Relaxed structures from a DFT study of H2 adsorbed on Mo(110) precovered with 3.6 Br per nm²

They can include metastable forms and reference structures, such as a clean host or a free molecule. Learned potentials proposed many of the starting structures, and made any amorphous part.

A slab (Br4H2Mo64), relaxed in rev-vdW-DF2 with the first 32 atoms held:
70
Lattice="10.9074 0 0 -3.6358 10.2836 0 0 0 25" pbc="T T F"
Mo 0 0 6
Mo 2.727 0 6
Mo 5.454 0 6
Mo 8.181 0 6
Mo -0.909 2.571 6
Mo 1.818 2.571 6
Mo 4.545 2.571 6
Mo 7.272 2.571 6
Mo -1.818 5.142 6
Mo 0.909 5.142 6
Mo 3.636 5.142 6
Mo 6.363 5.142 6
Mo -2.727 7.713 6
Mo 0 7.713 6
Mo 2.727 7.713 6
Mo 5.454 7.713 6
Mo 0.909 1.285 8.226
Mo 3.636 1.285 8.226
Mo 6.363 1.285 8.226
Mo 9.089 1.285 8.226
Mo 0 3.856 8.226
Mo 2.727 3.856 8.226
Mo 5.454 3.856 8.226
Mo 8.181 3.856 8.226
Mo -0.909 6.427 8.226
Mo 1.818 6.427 8.226
Mo 4.545 6.427 8.226
Mo 7.272 6.427 8.226
Mo -1.818 8.998 8.226
Mo 0.909 8.998 8.226
Mo 3.636 8.998 8.226
Mo 6.363 8.998 8.226
Mo 2.713 0.011 10.434
Mo 1.811 2.554 10.448
Mo 0.933 5.147 10.449
Mo 6.353 5.153 10.418
Mo 4.552 10.276 10.422
Mo 0.001 0.002 10.469
Mo 5.446 0 10.478
Mo -0.907 2.572 10.467
Mo 4.542 2.573 10.471
Mo 7.272 2.571 10.477
Mo -1.816 5.146 10.483
Mo 3.645 5.137 10.479
Mo -0.009 7.72 10.477
Mo 2.727 7.702 10.457
Mo 5.46 7.717 10.46
Mo 8.178 7.714 10.47
Mo 0.992 1.222 12.618
Mo 6.427 1.232 12.619
Mo 3.61 1.346 12.637
Mo 9.112 1.284 12.621
Mo 0.007 3.824 12.629
Mo 5.495 3.808 12.634
Mo 2.673 3.876 12.62
Mo 8.11 3.907 12.607
Mo 4.615 6.344 12.629
Mo -0.82 6.38 12.627
Mo 1.747 6.487 12.643
Mo 7.224 6.455 12.639
Mo -1.864 9.006 12.634
Mo 0.916 8.995 12.589
Mo 6.319 9.052 12.612
Mo 3.628 9.013 12.653
H 4.128 8.832 14.48
H 3.273 9.003 14.521
Br 5.133 2.111 14.744
Br 9.422 2.964 14.716
Br 3.076 5.564 14.727
Br -2.151 7.292 14.724

A slab (Br4H2Mo64), relaxed in rev-vdW-DF2 with the first 32 atoms held:
70
Lattice="10.9074 0 0 -3.6358 10.2836 0 0 0 25" pbc="T T F"
Mo 0 0 6
Mo 2.727 0 6
Mo 5.454 0 6
Mo 8.181 0 6
Mo -0.909 2.571 6
Mo 1.818 2.571 6
Mo 4.545 2.571 6
Mo 7.272 2.571 6
Mo -1.818 5.142 6
Mo 0.909 5.142 6
Mo 3.636 5.142 6
Mo 6.363 5.142 6
Mo -2.727 7.713 6
Mo 0 7.713 6
Mo 2.727 7.713 6
Mo 5.454 7.713 6
Mo 0.909 1.285 8.226
Mo 3.636 1.285 8.226
Mo 6.363 1.285 8.226
Mo 9.089 1.285 8.226
Mo 0 3.856 8.226
Mo 2.727 3.856 8.226
Mo 5.454 3.856 8.226
Mo 8.181 3.856 8.226
Mo -0.909 6.427 8.226
Mo 1.818 6.427 8.226
Mo 4.545 6.427 8.226
Mo 7.272 6.427 8.226
Mo -1.818 8.998 8.226
Mo 0.909 8.998 8.226
Mo 3.636 8.998 8.226
Mo 6.363 8.998 8.226
Mo 2.744 0.005 10.445
Mo 1.802 2.565 10.445
Mo -0.008 7.725 10.434
Mo 5.456 0.004 10.47
Mo 4.547 2.579 10.474
Mo 7.28 2.583 10.461
Mo 9.994 2.569 10.471
Mo 3.64 5.146 10.469
Mo 6.351 5.132 10.464
Mo 9.078 5.127 10.463
Mo 0.918 5.151 10.456
Mo -2.723 7.701 10.485
Mo 2.728 7.719 10.471
Mo 5.465 7.722 10.457
Mo 4.53 10.273 10.456
Mo 7.272 10.274 10.468
Mo 0.965 1.254 12.593
Mo 3.584 1.31 12.594
Mo 6.294 1.3 12.626
Mo 9.153 1.271 12.611
Mo 0.056 3.799 12.633
Mo 2.679 3.877 12.639
Mo -0.845 6.393 12.636
Mo 1.783 6.444 12.593
Mo 4.483 6.438 12.621
Mo 7.319 6.423 12.633
Mo 3.705 8.92 12.646
Mo -1.777 8.989 12.64
Mo 0.858 9.031 12.622
Mo 6.279 9.081 12.643
Mo 5.53 3.778 12.656
Mo 8.101 3.932 12.651
H -1.215 6.209 14.504
H -0.38 6.385 14.5
Br 9.436 2.97 14.719
Br 4.194 4.729 14.723
Br 7.563 8.205 14.732
Br 2.379 9.855 14.723

A slab (Br4H2Mo64), relaxed in rev-vdW-DF2 with the first 32 atoms held:
70
Lattice="10.9074 0 0 -3.6358 10.2836 0 0 0 25" pbc="T T F"
Mo 0 0 6
Mo 2.727 0 6
Mo 5.454 0 6
Mo 8.181 0 6
Mo -0.909 2.571 6
Mo 1.818 2.571 6
Mo 4.545 2.571 6
Mo 7.272 2.571 6
Mo -1.818 5.142 6
Mo 0.909 5.142 6
Mo 3.636 5.142 6
Mo 6.363 5.142 6
Mo -2.727 7.713 6
Mo 0 7.713 6
Mo 2.727 7.713 6
Mo 5.454 7.713 6
Mo 0.909 1.285 8.226
Mo 3.636 1.285 8.226
Mo 6.363 1.285 8.226
Mo 9.089 1.285 8.226
Mo 0 3.856 8.226
Mo 2.727 3.856 8.226
Mo 5.454 3.856 8.226
Mo 8.181 3.856 8.226
Mo -0.909 6.427 8.226
Mo 1.818 6.427 8.226
Mo 4.545 6.427 8.226
Mo 7.272 6.427 8.226
Mo -1.818 8.998 8.226
Mo 0.909 8.998 8.226
Mo 3.636 8.998 8.226
Mo 6.363 8.998 8.226
Mo 3.65 5.126 10.425
Mo -3.625 10.275 10.433
Mo 1.824 10.28 10.426
Mo 8.187 0 10.479
Mo -0.898 2.566 10.48
Mo 1.817 2.564 10.466
Mo 4.539 2.562 10.462
Mo 7.272 2.583 10.458
Mo 0.908 5.136 10.477
Mo 6.356 5.145 10.481
Mo 9.081 5.13 10.451
Mo -2.719 7.731 10.46
Mo -0.004 7.713 10.466
Mo 2.728 7.713 10.471
Mo 5.46 7.716 10.467
Mo -0.912 10.278 10.478
Mo 0.961 1.278 12.637
Mo 3.679 1.27 12.593
Mo 9.081 1.289 12.586
Mo 2.778 3.821 12.637
Mo 8.256 3.802 12.645
Mo 5.389 3.933 12.641
Mo -0.855 6.423 12.63
Mo 1.869 6.389 12.579
Mo 7.279 6.396 12.593
Mo 4.509 6.475 12.628
Mo 6.389 8.933 12.639
Mo 0.932 8.96 12.621
Mo 3.544 9.034 12.642
Mo 6.372 1.275 12.653
Mo -0.08 3.939 12.655
Mo -1.919 9.075 12.652
H 6.735 1.288 14.517
H 5.881 1.467 14.48
Br 1.248 2.998 14.732
Br 6.937 4.723 14.731
Br -0.58 8.135 14.724
Br 4.861 8.172 14.751

A slab (Br4H2Mo64), relaxed in rev-vdW-DF2 with the first 32 atoms held:
70
Lattice="10.9074 0 0 -3.6358 10.2836 0 0 0 25" pbc="T T F"
Mo 0 0 6
Mo 2.727 0 6
Mo 5.454 0 6
Mo 8.181 0 6
Mo -0.909 2.571 6
Mo 1.818 2.571 6
Mo 4.545 2.571 6
Mo 7.272 2.571 6
Mo -1.818 5.142 6
Mo 0.909 5.142 6
Mo 3.636 5.142 6
Mo 6.363 5.142 6
Mo -2.727 7.713 6
Mo 0 7.713 6
Mo 2.727 7.713 6
Mo 5.454 7.713 6
Mo 0.909 1.285 8.226
Mo 3.636 1.285 8.226
Mo 6.363 1.285 8.226
Mo 9.089 1.285 8.226
Mo 0 3.856 8.226
Mo 2.727 3.856 8.226
Mo 5.454 3.856 8.226
Mo 8.181 3.856 8.226
Mo -0.909 6.427 8.226
Mo 1.818 6.427 8.226
Mo 4.545 6.427 8.226
Mo 7.272 6.427 8.226
Mo -1.818 8.998 8.226
Mo 0.909 8.998 8.226
Mo 3.636 8.998 8.226
Mo 6.363 8.998 8.226
Mo 5.459 0 10.419
Mo 3.638 5.14 10.418
Mo 7.271 10.281 10.428
Mo 2.724 0.001 10.489
Mo -0.903 2.564 10.468
Mo 1.82 2.563 10.469
Mo 4.534 2.562 10.474
Mo 7.27 2.58 10.456
Mo 0.91 5.139 10.466
Mo 6.356 5.145 10.48
Mo 9.086 5.126 10.454
Mo -2.719 7.73 10.458
Mo 0 7.718 10.467
Mo 2.729 7.715 10.47
Mo 5.46 7.715 10.466
Mo 4.549 10.28 10.473
Mo 3.698 1.244 12.629
Mo 0.894 1.313 12.627
Mo 6.378 1.28 12.645
Mo 9.113 1.3 12.593
Mo 8.251 3.802 12.647
Mo -0.058 3.928 12.624
Mo 2.719 3.868 12.63
Mo 5.428 3.946 12.613
Mo -0.86 6.426 12.626
Mo 1.868 6.353 12.597
Mo 7.284 6.396 12.598
Mo 4.51 6.464 12.63
Mo 6.397 8.934 12.639
Mo -1.923 9.043 12.632
Mo 0.93 8.974 12.626
Mo 3.539 9.04 12.633
H 6.771 1.306 14.513
H 5.922 1.47 14.486
Br 2.373 2.199 14.726
Br 6.944 4.727 14.738
Br -0.578 8.127 14.719
Br 4.863 8.172 14.742

A slab (Br4H2Mo64), relaxed in rev-vdW-DF2 with the first 32 atoms held:
70
Lattice="10.9074 0 0 -3.6358 10.2836 0 0 0 25" pbc="T T F"
Mo 0 0 6
Mo 2.727 0 6
Mo 5.454 0 6
Mo 8.181 0 6
Mo -0.909 2.571 6
Mo 1.818 2.571 6
Mo 4.545 2.571 6
Mo 7.272 2.571 6
Mo -1.818 5.142 6
Mo 0.909 5.142 6
Mo 3.636 5.142 6
Mo 6.363 5.142 6
Mo -2.727 7.713 6
Mo 0 7.713 6
Mo 2.727 7.713 6
Mo 5.454 7.713 6
Mo 0.909 1.285 8.226
Mo 3.636 1.285 8.226
Mo 6.363 1.285 8.226
Mo 9.089 1.285 8.226
Mo 0 3.856 8.226
Mo 2.727 3.856 8.226
Mo 5.454 3.856 8.226
Mo 8.181 3.856 8.226
Mo -0.909 6.427 8.226
Mo 1.818 6.427 8.226
Mo 4.545 6.427 8.226
Mo 7.272 6.427 8.226
Mo -1.818 8.998 8.226
Mo 0.909 8.998 8.226
Mo 3.636 8.998 8.226
Mo 6.363 8.998 8.226
Mo 7.272 2.57 10.431
Mo 9.983 2.559 10.448
Mo 0.002 7.713 10.415
Mo 5.446 7.715 10.418
Mo 2.727 0.001 10.473
Mo 8.176 -0.001 10.48
Mo 1.813 2.593 10.456
Mo 4.55 2.569 10.468
Mo -1.814 5.139 10.472
Mo 0.902 5.149 10.482
Mo 3.628 5.141 10.458
Mo 6.366 5.139 10.474
Mo -2.726 7.715 10.477
Mo 2.73 7.727 10.474
Mo 1.822 10.279 10.469
Mo 7.268 10.28 10.466
Mo 0.868 1.284 12.626
Mo 3.587 1.335 12.596
Mo 6.323 1.296 12.626
Mo 9.038 1.358 12.595
Mo 0.036 3.807 12.634
Mo 2.8 3.815 12.642
Mo 5.451 3.829 12.602
Mo 8.242 3.85 12.634
Mo -0.958 6.447 12.632
Mo 1.718 6.425 12.604
Mo 4.559 6.415 12.648
Mo 7.194 6.473 12.614
Mo -1.715 8.963 12.626
Mo 0.888 9.01 12.635
Mo 3.731 8.965 12.648
Mo 6.341 9.024 12.628
H 4.633 6.028 14.516
H 4.23 6.794 14.486
Br 1.491 4.747 14.737
Br 8.467 5.541 14.734
Br -3.067 9.864 14.72
Br 2.368 9.88 14.73

A slab (Br4H2Mo64), relaxed in rev-vdW-DF2 with the first 32 atoms held:
70
Lattice="10.9074 0 0 -3.6358 10.2836 0 0 0 25" pbc="T T F"
Mo 0 0 6
Mo 2.727 0 6
Mo 5.454 0 6
Mo 8.181 0 6
Mo -0.909 2.571 6
Mo 1.818 2.571 6
Mo 4.545 2.571 6
Mo 7.272 2.571 6
Mo -1.818 5.142 6
Mo 0.909 5.142 6
Mo 3.636 5.142 6
Mo 6.363 5.142 6
Mo -2.727 7.713 6
Mo 0 7.713 6
Mo 2.727 7.713 6
Mo 5.454 7.713 6
Mo 0.909 1.285 8.226
Mo 3.636 1.285 8.226
Mo 6.363 1.285 8.226
Mo 9.089 1.285 8.226
Mo 0 3.856 8.226
Mo 2.727 3.856 8.226
Mo 5.454 3.856 8.226
Mo 8.181 3.856 8.226
Mo -0.909 6.427 8.226
Mo 1.818 6.427 8.226
Mo 4.545 6.427 8.226
Mo 7.272 6.427 8.226
Mo -1.818 8.998 8.226
Mo 0.909 8.998 8.226
Mo 3.636 8.998 8.226
Mo 6.363 8.998 8.226
Mo -0.891 2.575 10.448
Mo 9.071 5.137 10.448
Mo -2.708 7.717 10.448
Mo 7.253 10.28 10.448
Mo 2.726 0.008 10.473
Mo 5.464 0.013 10.459
Mo 1.822 2.575 10.47
Mo 4.534 2.558 10.459
Mo 7.272 2.563 10.473
Mo 0.909 5.15 10.472
Mo 6.359 5.138 10.47
Mo 3.646 5.154 10.459
Mo 0.004 7.716 10.47
Mo 2.717 7.7 10.459
Mo 5.454 7.705 10.472
Mo 4.541 10.28 10.47
Mo 0.861 1.31 12.636
Mo 9.136 1.263 12.638
Mo 5.518 3.843 12.616
Mo 8.234 3.832 12.592
Mo -0.054 3.881 12.592
Mo 2.663 3.87 12.616
Mo -0.955 6.449 12.637
Mo 7.318 6.404 12.637
Mo -1.872 9.023 12.593
Mo 0.846 9.011 12.616
Mo 3.699 8.985 12.616
Mo 6.415 8.973 12.59
Mo 3.71 1.208 12.651
Mo 6.288 1.363 12.651
Mo 1.893 6.35 12.651
Mo 4.47 6.505 12.651
Br 7.623 0.416 14.718
Br 2.374 2.152 14.717
Br 5.806 5.56 14.718
Br 0.558 7.297 14.716
H -2.551 9.015 15.864
H -2.217 9.099 16.535

A slab (Br4H2Mo64), relaxed in rev-vdW-DF2 with the first 32 atoms held:
70
Lattice="10.9074 0 0 -3.6358 10.2836 0 0 0 22.5" pbc="T T F"
Mo 0 0 6
Mo 2.727 0 6
Mo 5.454 0 6
Mo 8.181 0 6
Mo -0.909 2.571 6
Mo 1.818 2.571 6
Mo 4.545 2.571 6
Mo 7.272 2.571 6
Mo -1.818 5.142 6
Mo 0.909 5.142 6
Mo 3.636 5.142 6
Mo 6.363 5.142 6
Mo -2.727 7.713 6
Mo 0 7.713 6
Mo 2.727 7.713 6
Mo 5.454 7.713 6
Mo 0.909 1.285 8.226
Mo 3.636 1.285 8.226
Mo 6.363 1.285 8.226
Mo 9.089 1.285 8.226
Mo 0 3.856 8.226
Mo 2.727 3.856 8.226
Mo 5.454 3.856 8.226
Mo 8.181 3.856 8.226
Mo -0.909 6.427 8.226
Mo 1.818 6.427 8.226
Mo 4.545 6.427 8.226
Mo 7.272 6.427 8.226
Mo -1.818 8.998 8.226
Mo 0.909 8.998 8.226
Mo 3.636 8.998 8.226
Mo 6.363 8.998 8.226
Mo 1.834 2.559 10.425
Mo 7.274 2.572 10.42
Mo -0.001 7.71 10.42
Mo 5.464 7.706 10.415
Mo 8.182 0.001 10.487
Mo -0.908 2.569 10.479
Mo 4.548 2.569 10.473
Mo -1.819 5.143 10.463
Mo 0.911 5.142 10.479
Mo 3.637 5.148 10.464
Mo 6.367 5.145 10.478
Mo 2.727 7.711 10.487
Mo 8.179 7.708 10.478
Mo -0.906 10.281 10.473
Mo 1.82 10.282 10.469
Mo 7.266 10.281 10.464
Mo 0.919 1.246 12.63
Mo 3.554 1.345 12.626
Mo 6.332 1.292 12.636
Mo 9.015 1.377 12.628
Mo 0.052 3.82 12.572
Mo 5.502 3.785 12.582
Mo 8.226 3.844 12.64
Mo 2.768 3.859 12.63
Mo -0.881 6.389 12.639
Mo 4.563 6.397 12.644
Mo 1.707 6.467 12.627
Mo 7.157 6.509 12.643
Mo 3.719 8.94 12.598
Mo -1.735 8.978 12.582
Mo 0.894 9.025 12.636
Mo 6.397 8.992 12.643
Br 10.319 0.42 14.728
Br 3.045 5.556 14.727
Br 8.493 5.565 14.722
Br 2.397 9.874 14.71
H 3.014 1.522 15.463
H 3.524 1.407 16.01

A slab (Br4H2Mo64), relaxed in rev-vdW-DF2 with the first 32 atoms held:
70
Lattice="10.9074 0 0 -3.6358 10.2836 0 0 0 22.5" pbc="T T F"
Mo 0 0 6
Mo 2.727 0 6
Mo 5.454 0 6
Mo 8.181 0 6
Mo -0.909 2.571 6
Mo 1.818 2.571 6
Mo 4.545 2.571 6
Mo 7.272 2.571 6
Mo -1.818 5.142 6
Mo 0.909 5.142 6
Mo 3.636 5.142 6
Mo 6.363 5.142 6
Mo -2.727 7.713 6
Mo 0 7.713 6
Mo 2.727 7.713 6
Mo 5.454 7.713 6
Mo 0.909 1.285 8.226
Mo 3.636 1.285 8.226
Mo 6.363 1.285 8.226
Mo 9.089 1.285 8.226
Mo 0 3.856 8.226
Mo 2.727 3.856 8.226
Mo 5.454 3.856 8.226
Mo 8.181 3.856 8.226
Mo -0.909 6.427 8.226
Mo 1.818 6.427 8.226
Mo 4.545 6.427 8.226
Mo 7.272 6.427 8.226
Mo -1.818 8.998 8.226
Mo 0.909 8.998 8.226
Mo 3.636 8.998 8.226
Mo 6.363 8.998 8.226
Mo -0.893 2.575 10.449
Mo -2.708 7.717 10.449
Mo 7.254 10.278 10.446
Mo 2.727 0.009 10.472
Mo 5.464 0.013 10.458
Mo 1.821 2.575 10.468
Mo 4.534 2.558 10.459
Mo 7.27 2.562 10.472
Mo 0.908 5.149 10.472
Mo 6.361 5.135 10.475
Mo 9.07 5.137 10.452
Mo 3.647 5.154 10.458
Mo 0.003 7.717 10.47
Mo 2.714 7.701 10.456
Mo 5.454 7.704 10.47
Mo 4.542 10.279 10.468
Mo 0.864 1.309 12.635
Mo 9.139 1.258 12.629
Mo 5.517 3.844 12.617
Mo 8.24 3.83 12.606
Mo -0.046 3.884 12.588
Mo 2.665 3.869 12.615
Mo 1.89 6.347 12.648
Mo 7.317 6.406 12.638
Mo -0.955 6.453 12.636
Mo 4.465 6.506 12.645
Mo -1.873 9.026 12.592
Mo 0.843 9.012 12.615
Mo 3.698 8.983 12.611
Mo 6.417 8.972 12.591
Mo 3.711 1.209 12.65
Mo 6.291 1.364 12.651
Br 7.629 0.409 14.716
Br 2.372 2.159 14.718
Br 5.78 5.582 14.716
Br 0.563 7.294 14.72
H 8.665 4.132 15.436
H 8.273 3.626 15.84
